Relaxed structures: P63mc ZnO(10-10) on C2/c BiVO4(11-1)

4 cells of ZnO(10-10) on 2 of BiVO4(11-1), with [0001] along [101]; the film is strained by −1.6% and −2.2% in the plane and +2.3% along its normal. The learned potential PET-MAD placed the film on the substrate, for up to three pairs of terminations. DFT then relaxed up to 6 Å on each side of the interface, with the rest of the substrate held and the rest of the film rigid, and the same atoms of each slab alone.

The slab of C2/c BiVO4(11-1) alone (16 Bi, 64 O and 16 V atoms), relaxed in r2SCAN+rVV10:
96
Lattice="5.1177 0 0 -0.0016 12.6431 0 0 0 30.72" pbc="T T F"
O 0.85 4.453 6.601
O 3.408 10.774 6.601
Bi 5.084 0.012 6.822
Bi 2.524 6.333 6.822
O 4.489 2.168 7.004
O 1.929 8.49 7.004
O 1.833 1.114 7.458
O 4.391 7.436 7.458
V 5.01 3.641 7.67
V 2.45 9.962 7.67
O 3.582 4.681 7.956
O 1.023 11.002 7.956
O 1.437 6.241 8.671
O 3.995 12.562 8.671
V 2.586 0.969 8.958
V 0.026 7.29 8.958
O 0.704 3.413 9.214
O 3.262 9.735 9.214
O 3.255 2.368 9.728
O 0.695 8.69 9.728
O 1.401 0.374 9.99
O 3.959 6.695 9.99
Bi 2.519 4.568 10.06
Bi 5.077 10.89 10.06
Bi 5.099 2.014 11.293
Bi 2.539 8.335 11.293
O 1.248 6.221 11.431
O 3.806 12.543 11.431
O 4.398 4.277 11.644
O 1.838 10.598 11.644
O 1.839 3.327 12.064
O 4.397 9.649 12.064
V 0.003 5.631 12.442
V 2.561 11.953 12.442
O 1.292 0.441 12.721
O 3.85 6.762 12.721
O 3.833 1.874 13.323
O 1.273 8.196 13.323
V 2.562 3.005 13.602
V 0.002 9.327 13.602
O 0.726 5.309 13.98
O 3.284 11.631 13.98
O 3.285 4.359 14.4
O 0.725 10.681 14.4
O 1.291 2.45 14.627
O 3.849 8.772 14.627
Bi 0.003 0.347 14.777
Bi 2.561 6.668 14.777
Bi 0.002 4.034 15.941
Bi 2.56 10.355 15.941
O 3.832 1.93 16.092
O 1.272 8.252 16.092
O 1.838 0.021 16.318
O 4.396 6.343 16.318
O 1.837 5.393 16.738
O 4.395 11.714 16.738
V 2.561 1.375 17.116
V 0.001 7.697 17.116
O 1.29 2.506 17.395
O 3.848 8.828 17.395
O 3.831 3.94 17.997
O 1.271 10.261 17.997
V 2.56 5.071 18.277
V 0 11.393 18.277
O 3.284 1.054 18.655
O 0.724 7.375 18.655
O 0.691 0.134 19.028
O 3.249 6.455 19.028
O 1.309 4.49 19.297
O 3.867 10.812 19.297
Bi 0.017 2.389 19.415
Bi 2.575 8.71 19.415
O 3.711 4.017 20.733
Bi 0.045 6.142 20.651
O 1.152 10.338 20.733
Bi 2.604 12.464 20.651
O 1.858 2.019 20.987
O 4.416 8.341 20.987
O 4.405 0.958 21.5
O 1.845 7.279 21.5
V 2.521 3.422 21.76
V 5.079 9.743 21.76
O 1.104 4.468 22.049
O 3.662 10.79 22.049
O 4.101 6.038 22.764
O 1.542 12.36 22.764
V 0.106 0.749 23.043
V 2.664 7.07 23.042
O 3.271 3.277 23.265
O 0.713 9.598 23.265
O 0.615 2.228 23.702
O 3.173 8.55 23.701
Bi 0.016 4.389 23.89
Bi 2.575 10.711 23.89
O 1.703 6.255 24.112
O 4.261 12.578 24.113
